Relaxed surfaces of Na5Al32Ge4 (P-4m2)

Miller indices refer to the conventional cell with roughly a = 4.0 Å, c = 45.3 Å. A slab's termination, or an adsorbate's site, needn't be the most stable one. Unless it was free, the lattice is the bulk crystal's, which may come from another functional.

A (001) slab (32 Al, 4 Ge and 5 Na atoms), relaxed in r2SCAN+rVV10 with the first 34 atoms held:
41
Lattice="4.0125 0 0 0 4.0125 0 0 0 57.8849" pbc="T T F"
Al 2.006 2.006 12.085
Al 0 0 12.184
Al 2.006 0 14.119
Al 0 2.006 14.12
Al 0 0 16.098
Al 2.006 2.006 16.089
Al 2.006 0 18.079
Al 0 2.006 18.065
Al 0 0 20.044
Al 2.006 2.006 20.048
Al 0 2.006 21.977
Al 2.006 0 22.093
Al 0 0 24.054
Al 2.006 2.006 24.056
Ge 0 2.006 25.731
Na 2.006 0 26.802
Na 0 2.006 28.872
Ge 2.006 0 29.943
Al 0 0 31.62
Al 2.006 2.006 31.618
Al 0 2.006 33.582
Al 2.006 0 33.697
Al 0 0 35.63
Al 2.006 2.006 35.627
Al 2.006 0 37.609
Al 0 2.006 37.595
Al 0 0 39.576
Al 2.006 2.006 39.586
Al 2.006 0 41.555
Al 0 2.006 41.555
Al 0 0 43.49
Al 2.006 2.006 43.589
Al 2.006 0 45.551
Al 0 2.006 45.551
Na 2.006 2.006 7.367
Ge 0 0 8.408
Al 2.006 0 10.103
Al 0 2.006 10.101
Ge 0 0 47.244
Na 2.006 2.006 48.252
Na 0 0 50.534

A (114) slab (128 Al, 16 Ge and 20 Na atoms), relaxed in r2SCAN+rVV10 with the first 56 atoms held:
164
Lattice="5.6746 0 0 0 46.6763 0 0 0 25.3254" pbc="T T F"
Na 2.837 41.773 10.749
Al 1.419 2.362 11.108
Al 4.256 2.362 11.108
Al 0 8.493 11.182
Al 2.837 8.502 11.184
Al 1.419 14.55 11.238
Al 4.256 14.662 11.266
Al 4.256 26.496 11.307
Al 1.419 26.607 11.335
Na 0 43.917 11.287
Al 0 32.664 11.391
Al 2.837 32.655 11.389
Al 1.419 38.796 11.465
Al 4.256 38.796 11.465
Na 2.837 46.061 11.824
Ge 0 0.375 12.072
Al 1.419 6.238 12.079
Al 4.256 6.238 12.079
Al 0 12.333 12.145
Al 2.837 12.33 12.144
Ge 1.419 18.191 12.151
Al 0 24.248 12.206
Al 2.837 24.246 12.206
Al 1.419 30.403 12.287
Al 4.256 30.389 12.283
Al 2.837 36.452 12.34
Na 4.256 19.23 12.411
Al 0 36.548 12.364
Na 1.419 21.237 12.914
Al 2.837 3.92 12.961
Al 0 4.016 12.985
Al 1.419 10.078 13.042
Al 4.256 10.065 13.039
Al 0 16.221 13.119
Al 2.837 16.219 13.119
Ge 4.256 22.276 13.175
Al 0 28.138 13.181
Al 2.837 28.134 13.181
Al 1.419 34.229 13.246
Al 4.256 34.23 13.246
Ge 2.837 40.092 13.253
Na 0 41.083 13.501
Al 1.419 1.672 13.86
Al 4.256 1.672 13.86
Al 0 7.812 13.937
Al 2.837 7.803 13.934
Al 4.256 13.86 13.99
Al 1.419 13.972 14.018
Na 2.837 43.227 14.039
Al 1.419 25.806 14.059
Al 4.256 25.918 14.087
Al 0 31.965 14.141
Al 2.837 31.975 14.143
Al 1.419 38.106 14.218
Al 4.256 38.106 14.218
Na 0 45.371 14.576
Na 1.416 24.81 6.481
Na 0 41.127 6.482
Ge 4.253 24.863 7.425
Al 5.673 5.3 7.515
Al 2.839 5.247 7.554
Al 1.416 11.338 7.593
Al 4.256 11.328 7.578
Al 0.001 17.365 7.603
Al 2.829 17.369 7.608
Ge 2.837 41.161 7.57
Al 0.007 29.459 7.701
Al 2.838 29.455 7.705
Al 1.436 35.483 7.8
Al 4.251 35.482 7.802
Na 2.839 44.194 8.282
Al 1.378 3.072 8.388
Al 4.286 3.082 8.39
Al 0.005 9.123 8.416
Al 2.831 9.141 8.432
Al 4.253 15.21 8.514
Al 4.263 27.229 8.452
Al 1.421 27.278 8.646
Al 0.004 33.25 8.625
Al 1.42 15.285 8.655
Al 2.837 33.267 8.653
Al 1.409 39.5 8.777
Al 4.266 39.498 8.777
Na 5.666 0.176 8.962
Ge 2.828 1.052 9.177
Al 1.426 6.939 9.279
Al 4.249 6.928 9.285
Al 2.841 12.998 9.342
Al 5.669 12.995 9.344
Ge 4.253 18.881 9.277
Na 1.415 19.918 9.432
Al 0.039 24.988 9.482
Al 2.797 24.991 9.483
Al 1.419 31.051 9.496
Al 4.258 31.067 9.482
Al 0.003 37.177 9.47
Al 2.84 37.234 9.582
Na 4.254 22.028 9.764
Al 0.006 4.641 10.252
Al 2.832 4.686 10.254
Al 1.416 10.751 10.299
Al 4.254 10.763 10.284
Al 2.864 16.942 10.385
Al 5.646 16.943 10.382
Ge 1.415 22.98 10.358
Al 2.862 28.802 10.442
Al 5.651 28.801 10.439
Al 1.414 34.917 10.495
Al 4.267 34.918 10.495
Ge 0.001 40.795 10.545
Al 1.43 5.549 14.831
Al 4.251 5.55 14.83
Ge 2.838 46.348 14.78
Al 0.025 11.666 14.883
Al 2.813 11.666 14.886
Al 0.027 23.526 14.941
Al 2.809 23.525 14.944
Ge 4.253 17.488 14.967
Al 1.417 29.705 15.041
Al 4.253 29.716 15.026
Al 2.843 35.827 15.074
Al 5.669 35.782 15.072
Na 1.416 18.44 15.561
Al 0.002 3.233 15.743
Al 1.421 9.401 15.844
Al 4.256 9.417 15.829
Al 2.876 15.479 15.843
Al 5.634 15.477 15.842
Al 2.84 3.29 15.855
Na 4.252 20.549 15.893
Ge 1.415 21.586 16.048
Al 0.004 27.47 15.984
Al 2.832 27.472 15.982
Al 1.412 33.539 16.041
Al 4.264 33.529 16.046
Ge 5.666 39.415 16.149
Na 2.829 40.292 16.364
Al 1.429 0.969 16.548
Al 4.246 0.968 16.548
Al 2.842 7.218 16.701
Al 5.674 7.2 16.673
Al 4.259 13.19 16.679
Al 4.257 25.182 16.671
Al 1.415 25.258 16.811
Al 1.425 13.239 16.873
Al 2.842 31.345 16.909
Al 5.668 31.326 16.893
Al 1.448 37.386 16.936
Al 4.216 37.395 16.938
Na 0.001 42.949 17.044
Al 1.414 4.986 17.524
Al 4.273 4.984 17.525
Al 0.001 11.012 17.62
Al 2.844 11.008 17.624
Al 2.839 23.103 17.722
Al 5.666 23.099 17.718
Al 1.419 29.139 17.748
Al 4.253 29.129 17.733
Al 0.001 35.22 17.772
Al 2.836 35.167 17.81
Ge 0 45.983 17.755
Ge 1.416 15.604 17.9
Na 4.253 15.658 18.844
Na 2.837 46.017 18.843

A (102) slab (96 Al, 12 Ge and 15 Na atoms), relaxed in r2SCAN+rVV10 with the first 49 atoms held:
123
Lattice="4.0125 0 0 0 45.9813 0 0 0 27.6984" pbc="T T F"
Al 2.006 38.151 11.571
Al 2.006 4.148 11.656
Al 0 16.284 11.77
Al 2.006 27.947 11.799
Al 0 40.083 11.913
Al 0 6.177 12.016
Al 2.006 18.217 12.112
Al 0 29.964 12.157
Al 2.006 8.083 12.354
Na 2.006 42.754 12.387
Al 2.006 31.899 12.5
Na 0 20.921 12.592
Al 0 10.031 12.699
Al 0 33.849 12.846
Al 2.006 11.968 13.042
Ge 0 24.014 13.14
Na 2.006 1.126 13.158
Al 2.006 35.798 13.191
Al 0 13.917 13.388
Al 2.006 25.663 13.432
Al 0 37.703 13.529
Al 0 3.798 13.632
Al 2.006 15.82 13.725
Al 0 27.71 13.795
Al 2.006 39.732 13.888
Al 2.006 5.73 13.974
Al 0 17.865 14.088
Al 2.006 29.61 14.132
Ge 0 41.398 14.184
Al 0 7.732 14.329
Ge 2.006 19.517 14.38
Al 0 31.563 14.478
Al 2.006 9.672 14.673
Na 0 44.581 14.748
Al 2.006 33.508 14.823
Na 2.006 22.609 14.928
Al 0 11.631 15.02
Al 0 35.447 15.166
Ge 0 1.782 15.312
Al 2.006 13.57 15.364
Al 0 25.315 15.408
Al 2.006 37.45 15.522
Al 2.006 3.448 15.607
Al 0 15.583 15.721
Al 2.006 27.246 15.75
Al 0 39.382 15.864
Al 0 5.477 15.967
Al 2.006 17.517 16.063
Al 0 29.263 16.108
Ge 0 3.869 7.182
Al 0 26.922 7.586
Al 2.006 5.225 7.696
Al 2.006 28.699 7.884
Al 0 7.001 8.068
Al 0 30.692 8.183
Al 2.006 8.87 8.38
Al 2.006 32.63 8.544
Na 0 21.636 8.631
Al 0 10.791 8.746
Na 2.006 2.159 8.814
Al 0 34.562 8.888
Ge 0 24.753 9.026
Al 2.006 12.711 9.081
Al 2.006 36.53 9.247
Al 0 14.636 9.44
Al 2.006 26.366 9.493
Al 0 38.444 9.582
Al 0 4.561 9.7
Al 2.006 16.551 9.769
Al 0 28.425 9.895
Al 2.006 40.441 9.933
Al 2.006 6.515 10.082
Al 0 18.535 10.087
Ge 0 41.982 10.123
Al 2.006 30.34 10.191
Ge 2.006 20.117 10.302
Al 0 8.486 10.38
Al 0 32.259 10.529
Na 0 45.113 10.613
Al 2.006 10.405 10.746
Na 2.006 23.319 10.909
Al 2.006 34.204 10.88
Al 0 12.351 11.085
Al 0 36.157 11.207
Ge 0 2.451 11.252
Al 2.006 14.286 11.404
Al 0 25.988 11.415
Al 2.006 7.391 16.317
Al 2.006 31.198 16.439
Na 2.006 41.965 16.431
Na 0 20.198 16.603
Al 0 9.326 16.666
Al 0 33.135 16.789
Al 2.006 11.248 16.998
Al 2.006 35.048 17.127
Ge 0 23.404 17.23
Al 0 13.183 17.335
Na 2.006 0.64 17.42
Al 2.006 24.977 17.407
Al 0 36.963 17.437
Al 0 3.238 17.595
Al 2.006 15.091 17.627
Al 0 26.988 17.73
Al 2.006 38.955 17.844
Al 2.006 5.078 17.917
Al 0 17.158 18.01
Al 2.006 28.876 18.061
Al 0 7.005 18.317
Ge 0 40.575 18.335
Al 0 30.838 18.439
Ge 2.006 18.761 18.474
Al 2.006 8.962 18.664
Al 2.006 32.749 18.774
Na 0 43.603 18.842
Na 2.006 21.871 18.874
Al 0 10.888 18.992
Al 0 34.675 19.137
Al 2.006 12.849 19.332
Al 2.006 36.599 19.429
Al 0 14.826 19.622
Al 0 38.34 19.813
Al 2.006 16.615 19.926
Na 2.006 40.592 20.672

A (115) slab (128 Al, 16 Ge and 20 Na atoms), relaxed in r2SCAN+rVV10 with the first 62 atoms held:
164
Lattice="5.6746 0 0 2.8373 47.4461 0 0 0 25.3265" pbc="T T F"
Na 4.256 18.494 10.798
Al 1.419 9.321 10.897
Al 4.256 9.308 10.893
Al 2.837 23.513 10.884
Al 5.675 23.515 10.885
Al 4.256 38.082 10.989
Al 7.093 38.081 10.989
Na 5.675 43.204 11.107
Al 1.419 0.881 11.226
Al 4.256 0.881 11.226
Al 2.837 15.447 11.33
Al 5.675 15.449 11.331
Al 4.256 29.642 11.318
Al 7.093 29.655 11.322
Na 1.419 20.469 11.417
Al 2.837 6.998 11.656
Al 5.675 7.007 11.659
Ge 4.256 21.491 11.737
Al 2.837 35.691 11.726
Al 5.675 35.785 11.756
Na 2.837 45.314 11.768
Al 4.256 13.041 12.063
Al 1.419 13.151 12.097
Al 2.837 27.339 12.083
Al 5.675 27.342 12.084
Ge 5.675 46.288 12.074
Al 1.419 4.695 12.421
Al 4.256 4.694 12.421
Al 4.256 33.42 12.502
Al 7.093 33.42 12.501
Al 2.837 10.776 12.84
Al 5.675 10.772 12.838
Al 7.093 24.963 12.825
Ge 2.837 39.272 12.848
Al 4.256 25.073 12.859
Al 5.675 2.329 13.166
Al 2.837 2.423 13.196
Ge 4.256 16.624 13.185
Na 5.675 40.246 13.154
Al 2.837 31.117 13.266
Al 5.675 31.108 13.264
Na 1.419 17.646 13.505
Al 1.419 8.459 13.6
Al 4.256 8.473 13.605
Al 2.837 22.667 13.592
Al 5.675 22.665 13.592
Al 4.256 37.233 13.696
Al 7.093 37.233 13.696
Na 2.837 42.356 13.815
Al 1.419 0.033 13.933
Al 4.256 0.033 13.933
Al 2.837 14.601 14.038
Al 5.675 14.599 14.037
Al 4.256 28.807 14.029
Al 7.093 28.793 14.025
Na 4.256 19.62 14.124
Al 5.675 6.149 14.363
Al 2.837 6.158 14.366
Ge 1.419 20.642 14.444
Al 5.675 34.842 14.434
Al 2.837 34.937 14.463
Na 5.675 44.465 14.476
Na 5.677 40.414 5.958
Ge 2.84 40.484 7.095
Al 2.849 12.315 7.479
Al 5.664 12.316 7.481
Al 4.251 26.617 7.485
Al 7.088 26.572 7.521
Ge 4.257 18.005 7.634
Na 1.42 19.062 7.66
Al 5.686 3.947 7.829
Al 2.841 3.992 7.799
Al 2.834 32.681 7.883
Al 5.671 32.677 7.874
Na 2.848 43.486 7.985
Al 1.418 10.027 8.164
Al 4.253 10.051 8.208
Al 2.874 24.348 8.227
Al 5.641 24.348 8.233
Al 4.274 38.836 8.311
Al 7.077 38.839 8.311
Na 4.261 21.22 8.482
Al 1.456 1.734 8.552
Al 4.231 1.733 8.557
Al 4.25 30.429 8.597
Al 7.089 30.44 8.612
Al 2.815 16.274 8.667
Al 5.697 16.271 8.664
Al 2.837 7.807 8.934
Al 5.67 7.819 8.94
Ge 1.425 22.311 8.886
Al 5.678 36.53 9.016
Na 5.678 46.238 8.955
Al 2.834 36.592 9.109
Al 1.421 13.923 9.233
Ge 2.841 47.118 9.223
Al 2.823 28.189 9.323
Al 5.677 28.178 9.339
Al 4.26 13.969 9.38
Al 4.263 5.559 9.65
Al 1.413 5.555 9.657
Al 4.258 34.259 9.71
Al 7.091 34.263 9.72
Al 2.827 11.607 10.132
Al 5.685 11.61 10.14
Ge 5.672 40.099 10.134
Al 4.251 25.831 10.173
Al 7.095 25.891 10.179
Na 2.836 41.024 10.277
Al 2.84 3.2 10.5
Al 5.674 3.253 10.497
Ge 1.418 17.475 10.524
Al 2.839 31.957 10.557
Al 5.672 31.962 10.551
Ge 2.837 45.44 14.738
Al 1.421 12.223 14.756
Al 4.253 12.288 14.759
Al 2.827 26.491 14.788
Al 5.686 26.487 14.787
Al 1.411 3.869 15.117
Al 4.265 3.873 15.129
Al 4.253 32.59 15.194
Al 7.097 32.591 15.196
Al 2.829 9.925 15.606
Al 5.681 9.931 15.603
Al 4.257 24.134 15.558
Al 7.094 24.18 15.694
Ge 5.677 38.396 15.712
Al 2.835 1.513 15.877
Al 5.675 1.56 16.014
Ge 1.413 15.812 16.029
Al 2.837 30.282 16.017
Al 5.677 30.279 16.014
Na 2.839 39.286 15.957
Al 1.422 7.667 16.319
Al 4.255 7.674 16.322
Al 2.822 21.836 16.28
Al 5.691 21.838 16.281
Na 4.253 16.897 16.439
Al 4.226 36.343 16.4
Al 7.128 36.344 16.394
Al 4.245 46.655 16.572
Al 7.104 46.652 16.568
Al 2.866 13.78 16.699
Al 5.635 13.779 16.705
Al 4.255 28.027 16.708
Al 7.093 28.051 16.756
Na 5.687 42.027 16.831
Al 2.838 5.438 17.063
Al 5.673 5.457 17.09
Al 2.838 34.12 17.179
Al 5.678 34.158 17.156
Na 1.419 19.033 17.276
Ge 4.258 20.085 17.289
Al 1.41 11.56 17.416
Al 5.664 25.773 17.449
Al 4.251 11.518 17.452
Al 2.847 25.774 17.452
Al 1.429 3.167 17.772
Al 4.245 3.167 17.777
Ge 5.675 44.99 17.763
Al 4.27 31.879 17.856
Al 7.084 31.862 17.852
Na 2.838 45.102 18.928

A (001) slab (32 Al, 4 Ge and 5 Na atoms), relaxed in r2SCAN+rVV10:
41
Lattice="4.0125 0 0 0 4.0125 0 0 0 58.0261" pbc="T T F"
Na 0 2.006 7.337
Ge 2.006 0 8.382
Al 0 0 10.073
Al 2.006 2.006 10.074
Al 0 2.006 12.043
Al 2.006 0 12.166
Al 0 0 14.105
Al 2.006 2.006 14.108
Al 2.006 0 16.1
Al 0 2.006 16.086
Al 0 0 18.078
Al 2.006 2.006 18.088
Al 2.006 0 20.077
Al 0 2.006 20.07
Al 0 0 22.018
Al 2.006 2.006 22.128
Al 2.006 0 24.095
Al 0 2.006 24.092
Ge 0 0 25.787
Na 2.006 2.006 26.807
Na 0 0 29.013
Na 2.006 2.006 31.219
Ge 0 0 32.239
Al 2.006 0 33.934
Al 0 2.006 33.932
Al 2.006 2.006 35.898
Al 0 0 36.008
Al 0 2.006 37.949
Al 2.006 0 37.956
Al 0 0 39.948
Al 2.006 2.006 39.938
Al 2.006 0 41.94
Al 0 2.006 41.926
Al 0 0 43.921
Al 2.006 2.006 43.918
Al 0 2.006 45.86
Al 2.006 0 45.983
Al 0 0 47.953
Al 2.006 2.006 47.952
Ge 0 2.006 49.644
Na 2.006 0 50.69

A (101) slab (96 Al, 12 Ge and 15 Na atoms), relaxed in r2SCAN+rVV10 with the first 44 atoms held:
123
Lattice="4.0125 0 0 0 45.453 0 0 0 26.7068" pbc="T T F"
Na 2.006 23.226 11.303
Na 2.006 1.671 11.407
Al 0 25.963 11.546
Al 0 4.373 11.646
Al 2.006 27.917 11.719
Al 2.006 6.328 11.82
Al 0 29.958 11.9
Al 0 8.354 11.999
Al 2.006 31.915 12.073
Al 2.006 10.315 12.173
Al 0 33.888 12.248
Al 0 12.298 12.349
Al 2.006 35.86 12.423
Al 2.006 14.259 12.523
Al 0 37.787 12.594
Al 0 16.296 12.703
Al 2.006 39.84 12.775
Al 2.006 18.252 12.876
Ge 0 41.525 12.925
Na 0 20.987 13.119
Na 0 44.745 13.21
Ge 0 24.116 13.396
Ge 0 2.511 13.495
Al 2.006 25.784 13.544
Al 2.006 4.196 13.645
Al 0 27.855 13.727
Al 0 6.249 13.827
Al 2.006 29.777 13.898
Al 2.006 8.177 13.998
Al 0 31.752 14.073
Al 0 10.148 14.172
Al 2.006 33.721 14.247
Al 2.006 12.107 14.346
Al 0 35.682 14.421
Al 0 14.078 14.521
Al 2.006 37.708 14.601
Al 2.006 16.004 14.691
Al 0 39.663 14.774
Al 0 18.073 14.875
Ge 2.006 19.743 15.023
Na 2.006 42.365 15.013
Na 2.006 22.872 15.3
Na 2.006 1.316 15.404
Al 0 25.609 15.543
Na 2.006 2.685 6.986
Al 0 26.523 7.627
Al 0 4.992 7.663
Al 2.006 28.324 7.757
Al 2.006 6.786 7.866
Al 0 30.342 7.877
Al 0 8.729 7.971
Al 2.006 10.712 8.141
Al 2.006 32.308 8.07
Al 0 34.267 8.246
Al 0 12.638 8.312
Al 2.006 36.262 8.434
Al 2.006 14.626 8.491
Al 0 38.192 8.594
Al 0 16.591 8.739
Al 2.006 40.197 8.73
Ge 0 41.755 8.739
Al 2.006 18.43 8.852
Na 0 21.339 8.863
Na 0 44.977 8.897
Ge 0 2.866 9.301
Ge 0 24.501 9.273
Al 2.006 26.142 9.578
Al 2.006 4.55 9.661
Al 0 28.234 9.781
Al 0 6.626 9.877
Al 2.006 30.168 9.907
Al 2.006 8.564 9.998
Al 0 32.11 10.08
Al 0 10.521 10.168
Al 2.006 12.468 10.34
Al 2.006 34.079 10.262
Al 0 36.056 10.417
Al 0 14.424 10.514
Al 2.006 38.088 10.602
Al 2.006 16.347 10.731
Al 0 40.07 10.741
Al 0 18.429 10.891
Ge 2.006 20.109 10.881
Na 2.006 42.691 10.893
Al 0 3.97 15.655
Al 2.006 27.554 15.717
Al 2.006 5.954 15.824
Al 0 29.589 15.904
Al 0 7.977 16.011
Al 2.006 31.563 16.06
Al 2.006 9.95 16.168
Al 0 33.534 16.24
Al 0 11.942 16.337
Al 2.006 35.48 16.408
Al 2.006 13.911 16.534
Al 0 37.425 16.545
Al 0 15.947 16.704
Al 2.006 39.48 16.76
Al 2.006 17.933 16.887
Ge 0 41.165 17.093
Na 0 20.597 17.183
Ge 0 23.871 17.524
Na 0 44.536 17.483
Ge 0 2.271 17.612
Al 2.006 25.449 17.571
Al 2.006 3.832 17.684
Al 0 27.475 17.72
Al 0 5.835 17.83
Al 2.006 29.391 17.881
Al 2.006 7.798 17.996
Al 0 31.387 18.078
Al 0 9.763 18.177
Al 2.006 33.33 18.245
Al 2.006 11.76 18.347
Al 0 35.294 18.435
Al 0 13.724 18.516
Al 2.006 37.262 18.552
Al 2.006 15.686 18.695
Al 0 39.043 18.764
Al 0 17.691 18.91
Ge 2.006 19.232 19.123
Na 2.006 22.41 19.268
Na 2.006 41.368 19.411

A (100) slab (96 Al, 12 Ge and 15 Na atoms), relaxed in r2SCAN+rVV10 with the first 41 atoms held:
123
Lattice="4.0125 0 0 0 45.2756 0 0 0 24.8513" pbc="T T F"
Na 0 0 11.423
Ge 0 3.232 11.423
Al 2.006 4.924 11.423
Al 0 6.985 11.423
Al 2.006 8.92 11.423
Al 0 10.899 11.423
Al 2.006 12.865 11.423
Al 0 14.845 11.423
Al 2.006 16.778 11.423
Al 0 18.855 11.423
Ge 2.006 20.532 11.423
Na 2.006 23.673 11.423
Al 0 26.421 11.423
Al 2.006 28.382 11.423
Al 0 30.431 11.423
Al 2.006 32.396 11.423
Al 0 34.377 11.423
Al 2.006 36.356 11.423
Al 0 38.291 11.423
Al 2.006 40.352 11.423
Ge 0 42.044 11.423
Na 2.006 2.211 13.429
Al 0 4.924 13.429
Al 2.006 6.886 13.429
Al 0 8.92 13.429
Al 2.006 10.889 13.429
Al 0 12.879 13.429
Al 2.006 14.848 13.429
Al 0 16.893 13.429
Al 2.006 18.857 13.429
Na 0 21.603 13.429
Ge 0 24.744 13.429
Al 2.006 26.419 13.429
Al 0 28.497 13.429
Al 2.006 30.427 13.429
Al 0 32.41 13.429
Al 2.006 34.386 13.429
Al 0 36.355 13.429
Al 2.006 38.39 13.429
Al 0 40.352 13.429
Na 2.006 43.065 13.429
Na 0 0.007 7.018
Na 2.006 23.649 7.159
Ge 0 41.906 7.238
Ge 0 3.379 7.252
Al 2.006 4.941 7.347
Ge 2.006 20.375 7.269
Al 0 6.938 7.401
Al 2.006 8.902 7.409
Al 0 10.876 7.404
Al 2.006 12.877 7.411
Al 0 14.849 7.415
Al 2.006 16.818 7.407
Al 0 18.823 7.358
Al 0 26.616 7.394
Al 2.006 28.442 7.437
Al 0 30.451 7.38
Al 2.006 32.428 7.404
Al 0 34.395 7.4
Al 2.006 36.402 7.409
Al 0 38.339 7.403
Al 2.006 40.351 7.366
Na 2.006 2.231 9.269
Na 0 21.58 9.284
Ge 0 24.754 9.268
Na 2.006 43.049 9.264
Al 0 4.868 9.39
Al 2.006 6.865 9.409
Al 0 8.901 9.402
Al 2.006 10.88 9.421
Al 0 12.88 9.426
Al 2.006 14.858 9.404
Al 0 16.903 9.413
Al 2.006 18.901 9.4
Al 2.006 26.428 9.423
Al 0 28.504 9.45
Al 2.006 30.448 9.418
Al 0 32.407 9.418
Al 2.006 34.387 9.427
Al 0 36.373 9.403
Al 2.006 38.41 9.412
Al 0 40.404 9.38
Al 2.006 4.935 15.423
Al 0 7.01 15.397
Al 2.006 8.951 15.443
Al 0 10.915 15.445
Al 2.006 12.872 15.444
Al 0 14.835 15.445
Al 2.006 16.771 15.399
Al 0 18.858 15.424
Al 2.006 28.361 15.436
Al 0 30.408 15.448
Al 2.006 32.39 15.423
Al 0 34.37 15.432
Al 2.006 36.322 15.434
Al 0 38.268 15.401
Al 2.006 40.325 15.429
Al 0 26.371 15.465
Ge 0 3.236 15.605
Ge 2.006 20.53 15.587
Na 2.006 23.684 15.575
Ge 0 42.023 15.589
Na 0 0.001 15.74
Al 2.006 6.983 17.411
Al 0 16.836 17.406
Al 0 28.444 17.442
Al 2.006 30.38 17.436
Al 0 32.386 17.447
Al 2.006 34.346 17.449
Al 2.006 38.288 17.424
Al 0 5.165 17.454
Al 0 8.933 17.477
Al 2.006 10.927 17.481
Al 0 12.859 17.479
Al 2.006 14.857 17.479
Al 2.006 18.679 17.458
Al 2.006 26.428 17.486
Al 0 36.315 17.476
Al 0 40.093 17.463
Ge 0 24.883 17.6
Na 0 21.613 17.709
Na 2.006 2.682 17.862
Na 2.006 42.577 17.856

A (111) slab (128 Al, 16 Ge and 20 Na atoms), relaxed in r2SCAN+rVV10 with the first 59 atoms held:
164
Lattice="5.6746 0 0 2.8373 45.3644 0 0 0 26.0828" pbc="T T F"
Al 2.837 6.518 11.039
Al 5.675 6.616 11.045
Al 4.256 28.061 10.968
Al 7.093 28.176 10.975
Al 4.256 32.066 11.219
Al 7.093 32.08 11.219
Al 2.837 10.513 11.289
Al 5.675 10.522 11.29
Al 2.837 14.464 11.537
Al 5.675 14.461 11.537
Al 4.256 36.018 11.466
Al 7.093 36.018 11.466
Al 4.256 40.006 11.716
Al 7.093 40.007 11.716
Al 2.837 18.465 11.788
Al 5.675 18.463 11.787
Al 1.419 4.471 12.332
Al 4.256 4.471 12.332
Al 2.837 26.012 12.261
Al 5.675 26.014 12.261
Al 2.837 30.013 12.511
Al 5.675 30.016 12.511
Al 1.419 8.459 12.582
Al 4.256 8.459 12.582
Al 1.419 12.397 12.829
Al 4.256 12.411 12.83
Al 2.837 33.964 12.759
Al 5.675 33.955 12.758
Al 5.675 37.861 13.003
Al 2.837 37.96 13.009
Al 1.419 16.302 13.073
Al 4.256 16.416 13.081
Ge 5.675 41.606 13.238
Ge 1.419 20.048 13.308
Na 2.837 42.626 13.302
Na 4.256 21.117 13.375
Na 5.675 44.832 13.44
Na 7.093 23.183 13.505
Na 5.675 1.674 13.578
Ge 2.837 2.693 13.642
Ge 4.256 24.251 13.572
Al 7.093 27.883 13.799
Al 4.256 27.998 13.806
Al 5.675 6.34 13.871
Al 2.837 6.439 13.877
Al 2.837 10.345 14.122
Al 5.675 10.336 14.121
Al 4.256 31.903 14.051
Al 7.093 31.889 14.05
Al 4.256 35.84 14.298
Al 7.093 35.841 14.298
Al 2.837 14.283 14.368
Al 5.675 14.287 14.369
Al 4.256 39.829 14.548
Al 7.093 39.829 14.548
Al 2.837 18.286 14.619
Al 5.675 18.288 14.619
Al 2.837 25.837 15.092
Al 5.675 25.835 15.092
Na 4.264 19.538 6.227
Na 5.673 4.135 6.619
Na 7.074 25.552 6.607
Na 5.678 38.237 6.66
Na 2.837 42.06 6.921
Ge 1.429 19.238 7.071
Ge 5.676 41.152 7.186
Al 1.416 16.654 7.449
Ge 2.836 4.205 7.532
Al 4.261 16.537 7.485
Ge 4.236 25.719 7.476
Al 4.254 28.267 8.135
Al 2.839 6.733 8.214
Al 7.087 28.392 8.212
Al 5.676 6.852 8.28
Al 4.257 32.238 8.414
Al 7.092 32.246 8.434
Al 2.842 10.684 8.483
Al 5.676 10.69 8.503
Al 2.819 14.616 8.719
Al 5.697 14.611 8.723
Al 4.261 36.141 8.69
Al 7.091 36.136 8.692
Al 4.243 40.122 8.944
Al 7.107 40.127 8.95
Al 2.889 18.572 9.002
Al 5.629 18.573 8.999
Al 1.37 4.689 9.518
Al 4.306 4.683 9.52
Al 2.78 26.221 9.461
Al 5.712 26.225 9.455
Al 2.846 30.175 9.636
Al 5.661 30.175 9.647
Al 1.433 8.621 9.719
Al 4.241 8.617 9.714
Al 1.421 12.586 9.942
Al 4.256 12.569 9.918
Al 2.84 34.094 9.886
Al 5.678 34.109 9.908
Al 2.834 38.05 10.079
Na 5.676 42.739 10.08
Na 1.419 21.299 10.183
Al 5.674 38.104 10.207
Al 4.258 16.462 10.258
Al 1.42 16.582 10.287
Na 4.249 23.391 10.254
Ge 4.257 20.247 10.416
Ge 2.84 41.811 10.375
Na 2.841 1.965 10.463
Na 2.838 45.024 10.492
Ge 7.084 24.418 10.712
Ge 5.678 2.854 10.768
Al 1.384 4.266 15.162
Al 4.296 4.263 15.166
Al 2.829 29.859 15.334
Al 5.683 29.856 15.327
Al 1.412 8.303 15.388
Al 4.265 8.3 15.386
Al 1.422 12.219 15.643
Al 2.836 33.778 15.593
Al 5.681 33.782 15.574
Al 4.245 12.209 15.652
Al 2.836 37.698 15.804
Al 5.679 37.747 15.795
Al 1.412 16.182 15.873
Al 4.255 16.124 16.003
Ge 4.248 19.883 16.227
Ge 2.861 41.464 16.211
Na 5.694 42.389 16.248
Na 1.412 20.915 16.447
Ge 7.09 24.048 16.487
Na 2.84 1.584 16.564
Ge 5.675 2.462 16.61
Al 2.839 6.184 16.619
Na 4.253 23.001 16.57
Al 4.255 27.76 16.57
Na 2.849 44.657 16.564
Al 5.67 6.224 16.744
Al 7.097 27.798 16.695
Al 4.255 31.722 16.906
Al 7.093 31.731 16.93
Al 2.839 10.192 16.977
Al 5.675 10.197 17.003
Al 2.834 14.129 17.182
Al 5.67 14.124 17.172
Al 4.242 35.676 17.155
Al 7.1 35.681 17.157
Al 4.304 39.61 17.323
Al 7.078 39.62 17.338
Al 2.805 18.013 17.369
Al 5.699 18.007 17.366
Al 2.861 25.772 17.858
Al 5.65 25.777 17.86
Al 1.435 4.236 17.958
Al 4.239 4.232 17.957
Al 1.436 8.106 18.145
Al 4.237 8.104 18.137
Al 2.858 29.662 18.113
Al 5.657 29.663 18.113
Al 1.425 12.1 18.439
Al 4.248 12.101 18.429
Al 2.84 33.601 18.365
Al 5.665 33.626 18.358
Al 2.841 37.645 18.561
Al 5.677 37.604 18.618
